Relaxed structures from a DFT study of Ta on Si's site in SiC (P63mc); 4H polytype, quasi-cubic (k) Si site

They can include metastable forms, forms that only their symmetry keeps from distorting, and reference structures, such as a clean host or a free molecule. Many lattices were held, and may come from another functional.

A supercell with the defect (36 C, 35 Si and 1 Ta atoms, charge +1), relaxed in r2SCAN:
72
Lattice="9.228 0 0 4.614 7.9917 0 0 0 10.0714" pbc="T T T"
Si 4.614 2.664 0.005
Si 7.678 2.7 0.009
Si 10.777 2.699 0.009
Si 6.177 5.3 0.009
Si 9.228 5.328 0.001
Si 12.278 5.3 0.009
Si 7.727 7.984 0.009
Si 10.729 7.984 0.009
C 3.077 0 1.891
C 6.152 0 1.891
C 1.538 2.664 1.891
C 4.614 2.664 1.887
C 7.69 2.665 1.891
C 3.075 5.327 1.891
C 6.152 5.328 1.891
C 9.228 5.328 1.885
C 0 0 1.987
Si 3.079 1.778 2.523
Si 6.149 1.778 2.523
Si 9.228 1.802 2.548
Si 4.614 4.436 2.523
Si 7.693 4.442 2.523
Si 10.763 4.441 2.523
Si 6.174 7.091 2.548
Si 9.228 7.1 2.523
Si 12.282 7.091 2.548
C 3.076 1.776 4.412
C 6.152 1.776 4.412
C 9.228 1.782 4.43
C 4.614 4.44 4.412
C 7.692 4.441 4.409
C 10.764 4.441 4.409
C 6.157 7.101 4.43
C 9.228 7.101 4.409
C 12.299 7.101 4.43
Si 0 0 5.04
Si 3.084 0 5.032
Si 6.144 0 5.033
Si 1.542 2.67 5.033
Si 4.614 2.664 5.036
Si 7.686 2.671 5.032
Si 3.072 5.321 5.032
Si 6.156 5.321 5.033
Si 9.228 5.328 5.034
C 4.614 2.664 6.927
C 7.688 2.673 6.915
C 10.767 2.673 6.915
C 6.159 5.322 6.915
C 9.228 5.328 6.921
C 12.296 5.322 6.915
C 7.699 7.988 6.915
C 10.757 7.988 6.915
C 0 0 6.955
Si 1.569 0.906 7.514
Si 7.659 0.906 7.514
Si 9.228 3.554 7.547
Si 4.614 6.18 7.514
Si 7.692 6.214 7.547
Si 10.764 6.215 7.547
Si 4.614 0.889 7.551
Si 3.077 3.551 7.551
Si 6.151 3.551 7.551
C 4.614 0.89 9.447
C 1.657 0.957 9.397
C 7.571 0.957 9.397
C 3.077 3.551 9.447
C 6.15 3.551 9.447
C 9.228 3.552 9.444
C 4.614 6.078 9.397
C 7.69 6.216 9.444
C 10.766 6.216 9.444
Ta 0 0 10.024

A supercell with the defect (128 C, 127 Si and 1 Ta atoms, charge +1), relaxed in r2SCAN:
256
Lattice="12.304 0 0 6.152 10.6556 0 0 0 20.1428" pbc="T T T"
Si 4.619 2.666 0.002
Si 7.684 2.666 0.002
Si 10.743 2.709 0.006
Si 13.862 2.712 0.007
Si 6.151 5.321 0.002
Si 9.23 5.329 0.004
Si 12.303 5.334 0.002
Si 15.377 5.329 0.004
Si 7.718 7.95 0.005
Si 10.772 7.987 0.002
Si 13.833 7.986 0.002
Si 16.886 7.952 0.006
Si 9.279 10.648 0.007
Si 15.329 10.647 0.006
Si 12.304 10.651 0.004
C 3.081 0 1.89
C 6.152 -0.001 1.89
C 9.224 -0.001 1.89
C 1.54 2.668 1.89
C 4.614 2.664 1.887
C 7.689 2.664 1.887
C 10.764 2.667 1.889
C 3.076 5.328 1.89
C 6.152 5.327 1.887
C 9.228 5.328 1.889
C 12.304 5.328 1.889
C 4.612 7.988 1.889
C 7.692 7.988 1.889
C 10.766 7.991 1.889
C 13.841 7.991 1.889
C 0 0 1.977
Si 3.082 1.779 2.526
Si 6.153 1.777 2.523
Si 9.224 1.779 2.526
Si 12.305 1.807 2.546
Si 4.615 4.44 2.523
Si 7.691 4.44 2.523
Si 10.766 4.447 2.527
Si 13.844 4.448 2.528
Si 6.152 7.099 2.526
Si 9.234 7.1 2.527
Si 12.305 7.104 2.524
Si 15.375 7.1 2.528
Si 7.717 9.753 2.546
Si 10.774 9.765 2.528
Si 13.836 9.765 2.528
Si 16.893 9.754 2.545
C 3.078 1.777 4.415
C 6.154 1.778 4.413
C 9.231 1.777 4.415
C 12.306 1.785 4.426
C 4.616 4.442 4.413
C 7.692 4.442 4.413
C 10.768 4.443 4.416
C 13.844 4.443 4.416
C 6.154 7.106 4.415
C 9.231 7.105 4.416
C 12.306 7.105 4.414
C 15.381 7.105 4.416
C 7.698 9.766 4.426
C 10.769 9.769 4.416
C 13.843 9.769 4.416
C 16.914 9.766 4.426
Si 0.001 0.001 5.043
Si 3.082 0.002 5.047
Si 6.153 0.002 5.042
Si 9.224 0.002 5.047
Si 1.543 2.669 5.047
Si 4.616 2.665 5.041
Si 7.69 2.665 5.041
Si 10.763 2.669 5.046
Si 3.078 5.328 5.042
Si 6.153 5.327 5.041
Si 9.228 5.328 5.042
Si 12.305 5.33 5.042
Si 4.614 7.988 5.046
Si 7.692 7.987 5.046
Si 10.768 7.992 5.042
Si 13.842 7.992 5.042
C 0 0 6.925
C 3.077 0.001 6.928
C 6.152 0.001 6.926
C 9.227 0.001 6.928
C 1.539 2.665 6.928
C 4.614 2.664 6.925
C 7.69 2.664 6.925
C 10.765 2.665 6.928
C 3.077 5.328 6.926
C 6.152 5.328 6.925
C 9.228 5.328 6.926
C 12.304 5.328 6.926
C 4.614 7.991 6.928
C 7.69 7.991 6.928
C 10.766 7.992 6.926
C 13.842 7.992 6.926
Si 1.538 0.888 7.558
Si 4.614 0.888 7.558
Si 7.689 0.888 7.558
Si 10.765 0.888 7.558
Si 3.076 3.552 7.558
Si 6.151 3.551 7.556
Si 9.226 3.552 7.558
Si 12.303 3.552 7.558
Si 4.614 6.214 7.558
Si 7.689 6.214 7.558
Si 10.765 6.215 7.557
Si 13.842 6.215 7.557
Si 6.151 8.879 7.558
Si 9.228 8.879 7.558
Si 12.303 8.879 7.557
Si 15.379 8.879 7.558
C 1.536 0.886 9.449
C 4.612 0.886 9.449
C 7.688 0.886 9.449
C 10.764 0.886 9.449
C 3.074 3.55 9.449
C 9.226 3.55 9.449
C 6.15 3.55 9.448
C 12.302 3.55 9.449
C 4.612 6.214 9.449
C 7.688 6.214 9.449
C 10.764 6.214 9.448
C 13.84 6.214 9.448
C 6.15 8.878 9.449
C 9.226 8.878 9.449
C 12.302 8.878 9.448
C 15.378 8.878 9.449
Si -0.001 -0.001 10.071
Si 3.075 -0.001 10.071
Si 6.151 -0.001 10.07
Si 9.227 -0.001 10.071
Si 1.537 2.663 10.071
Si 4.613 2.663 10.071
Si 7.689 2.663 10.071
Si 10.765 2.663 10.071
Si 3.075 5.327 10.071
Si 6.151 5.326 10.071
Si 9.227 5.327 10.071
Si 12.303 5.327 10.07
Si 4.613 7.991 10.071
Si 7.689 7.991 10.071
Si 10.765 7.991 10.07
Si 13.841 7.991 10.07
C 0 0 11.96
C 3.076 0 11.959
C 6.152 0 11.957
C 9.228 0 11.96
C 1.538 2.664 11.959
C 4.614 2.664 11.959
C 7.689 2.664 11.959
C 10.766 2.664 11.96
C 3.076 5.327 11.957
C 6.152 5.327 11.959
C 9.227 5.327 11.958
C 12.304 5.328 11.957
C 4.614 7.992 11.96
C 7.69 7.992 11.96
C 10.766 7.991 11.957
C 13.841 7.991 11.957
Si 3.078 1.777 12.585
Si 6.153 1.777 12.586
Si 9.228 1.777 12.585
Si 12.305 1.776 12.586
Si 4.615 4.44 12.586
Si 7.691 4.44 12.587
Si 10.767 4.442 12.584
Si 13.842 4.442 12.584
Si 6.153 7.103 12.585
Si 9.23 7.104 12.584
Si 12.305 7.104 12.585
Si 15.379 7.104 12.584
Si 7.69 9.769 12.586
Si 10.768 9.767 12.584
Si 13.842 9.767 12.584
Si 16.92 9.769 12.586
C 3.079 1.778 14.48
C 6.154 1.777 14.482
C 9.229 1.778 14.48
C 12.306 1.777 14.486
C 4.616 4.442 14.482
C 7.692 4.442 14.482
C 10.768 4.444 14.478
C 13.843 4.444 14.478
C 6.154 7.104 14.48
C 9.232 7.105 14.478
C 12.306 7.105 14.48
C 15.379 7.105 14.478
C 7.691 9.77 14.486
C 10.77 9.767 14.478
C 13.842 9.767 14.478
C 16.921 9.77 14.486
Si 0.001 0.001 15.104
Si 3.083 0 15.092
Si 6.153 0 15.099
Si 9.223 0 15.093
Si 1.541 2.671 15.092
Si 4.616 2.665 15.102
Si 7.69 2.665 15.102
Si 10.765 2.67 15.093
Si 3.077 5.329 15.099
Si 6.153 5.328 15.102
Si 9.229 5.329 15.099
Si 12.305 5.33 15.1
Si 4.611 7.988 15.093
Si 7.695 7.988 15.093
Si 10.768 7.992 15.1
Si 13.842 7.992 15.1
C 0.001 0.001 17.028
C 4.615 2.664 16.994
C 7.69 2.664 16.994
C 10.764 2.674 16.983
C 13.844 2.676 16.982
C 6.152 5.328 16.994
C 9.23 5.329 16.99
C 12.304 5.329 16.991
C 15.379 5.329 16.989
C 7.698 7.985 16.983
C 10.767 7.991 16.991
C 13.841 7.991 16.991
C 16.91 7.985 16.982
C 9.239 10.652 16.982
C 12.305 10.653 16.989
C 15.37 10.651 16.982
Si 1.573 0.908 17.582
Si 4.621 0.888 17.619
Si 7.682 0.888 17.619
Si 10.731 0.906 17.584
Si 3.08 3.558 17.619
Si 6.151 3.551 17.623
Si 9.223 3.557 17.62
Si 12.303 3.556 17.615
Si 4.61 6.209 17.619
Si 7.692 6.208 17.62
Si 10.766 6.215 17.621
Si 13.841 6.215 17.621
Si 6.151 8.841 17.584
Si 9.232 8.876 17.616
Si 12.303 8.878 17.621
Si 15.374 8.876 17.616
C 4.633 0.889 19.516
C 7.669 0.889 19.516
C 1.667 0.961 19.469
C 10.637 0.954 19.471
C 3.087 3.567 19.516
C 6.151 3.551 19.517
C 9.215 3.566 19.517
C 12.302 3.551 19.515
C 4.605 6.196 19.516
C 7.696 6.197 19.517
C 10.764 6.214 19.518
C 13.84 6.213 19.518
C 6.146 8.736 19.471
C 9.227 8.877 19.515
C 12.302 8.878 19.518
C 15.374 8.876 19.515
Ta 0.004 0.003 20.087

A supercell with the defect (36 C, 35 Si and 1 Ta atoms, charge +1), relaxed in HSE06 with r2SCAN's correction to the forces for the k-mesh:
72
Lattice="9.2062 0 0 4.6031 7.9728 0 0 0 10.0483" pbc="T T T"
Si 4.6 2.655 0.004
Si 7.657 2.692 0.009
Si 10.749 2.692 0.008
Si 6.16 5.285 0.008
Si 9.203 5.313 0
Si 12.246 5.285 0.009
Si 7.707 7.962 0.009
Si 10.701 7.962 0.008
C 1.535 2.657 1.886
C 4.603 2.657 1.883
C 7.672 2.658 1.886
C 3.068 5.314 1.886
C 6.138 5.314 1.886
C 9.206 5.314 1.88
C 7.673 7.972 1.886
C 10.74 7.972 1.886
C 4.603 7.972 1.978
Si 3.075 1.775 2.517
Si 6.137 1.775 2.517
Si 9.209 1.8 2.542
Si 4.606 4.427 2.517
Si 7.678 4.433 2.517
Si 10.74 4.433 2.517
Si 6.163 7.075 2.541
Si 9.209 7.085 2.517
Si 12.255 7.075 2.541
C 3.075 1.778 4.402
C 6.144 1.778 4.402
C 9.213 1.783 4.419
C 4.61 4.435 4.402
C 7.681 4.437 4.398
C 10.745 4.436 4.398
C 6.149 7.09 4.419
C 9.213 7.09 4.398
C 12.277 7.09 4.419
Si 0.003 0.003 5.027
Si 3.08 0.003 5.02
Si 6.133 0.003 5.02
Si 1.542 2.668 5.02
Si 4.606 2.661 5.024
Si 7.671 2.668 5.02
Si 3.068 5.312 5.02
Si 6.144 5.312 5.02
Si 9.209 5.318 5.022
C 0.001 0 6.938
C 4.604 2.657 6.91
C 7.671 2.667 6.899
C 10.743 2.667 6.899
C 6.146 5.309 6.899
C 9.207 5.315 6.905
C 12.268 5.309 6.899
C 7.682 7.969 6.899
C 10.732 7.969 6.899
Si 1.563 0.901 7.495
Si 4.601 0.885 7.534
Si 7.64 0.901 7.495
Si 3.068 3.541 7.534
Si 6.135 3.54 7.534
Si 9.205 3.543 7.53
Si 4.601 6.164 7.495
Si 7.672 6.197 7.53
Si 10.737 6.197 7.53
C 1.646 0.949 9.376
C 4.597 0.883 9.425
C 7.548 0.948 9.376
C 3.064 3.537 9.425
C 6.13 3.537 9.425
C 9.2 3.538 9.422
C 4.597 6.06 9.376
C 7.666 6.196 9.422
C 10.734 6.196 9.422
Ta 13.807 7.971 9.998

A supercell with the defect (36 C, 35 Si and 1 Ta atoms, charge +1), relaxed in PBEsol with r2SCAN's correction to the forces for the k-mesh:
72
Lattice="9.2371 0 0 4.6185 7.9995 0 0 0 10.0796" pbc="T T T"
Si 4.615 2.664 0.005
Si 7.685 2.7 0.01
Si 10.783 2.7 0.009
Si 6.18 5.305 0.009
Si 9.233 5.331 0
Si 12.286 5.304 0.01
Si 7.731 7.987 0.01
Si 10.738 7.987 0.009
C 1.54 2.666 1.892
C 4.619 2.666 1.889
C 7.697 2.667 1.893
C 3.079 5.331 1.892
C 6.159 5.332 1.892
C 9.237 5.332 1.887
C 7.699 7.999 1.893
C 10.776 7.999 1.892
C 0 0 1.981
Si 3.085 1.781 2.525
Si 6.158 1.781 2.525
Si 9.24 1.806 2.547
Si 4.621 4.442 2.525
Si 7.703 4.448 2.525
Si 10.776 4.448 2.525
Si 6.184 7.099 2.547
Si 9.24 7.109 2.525
Si 12.296 7.099 2.547
C 3.086 1.784 4.416
C 6.165 1.784 4.416
C 9.244 1.789 4.432
C 4.625 4.45 4.416
C 7.707 4.452 4.412
C 10.781 4.452 4.412
C 6.169 7.114 4.432
C 9.244 7.114 4.412
C 12.318 7.114 4.432
Si 0.003 0.004 5.043
Si 3.09 0.004 5.035
Si 6.154 0.004 5.036
Si 1.547 2.677 5.036
Si 4.622 2.67 5.04
Si 7.697 2.677 5.036
Si 3.079 5.33 5.036
Si 6.165 5.33 5.036
Si 9.241 5.337 5.038
C 4.619 2.666 6.932
C 7.697 2.676 6.92
C 10.779 2.676 6.921
C 6.167 5.327 6.921
C 9.238 5.333 6.927
C 12.309 5.327 6.92
C 7.708 7.995 6.92
C 10.769 7.995 6.921
C 0.001 0 6.959
Si 1.568 0.903 7.519
Si 7.667 0.903 7.519
Si 4.617 6.186 7.519
Si 4.617 0.887 7.558
Si 3.078 3.553 7.558
Si 6.156 3.552 7.558
Si 9.235 3.555 7.553
Si 7.698 6.218 7.553
Si 10.773 6.218 7.553
C 1.652 0.952 9.404
C 7.573 0.951 9.406
C 4.611 6.08 9.405
C 4.613 0.885 9.454
C 3.074 3.549 9.454
C 6.15 3.549 9.454
C 9.231 3.55 9.451
C 7.691 6.216 9.451
C 10.77 6.216 9.451
Ta 4.617 7.997 10.029
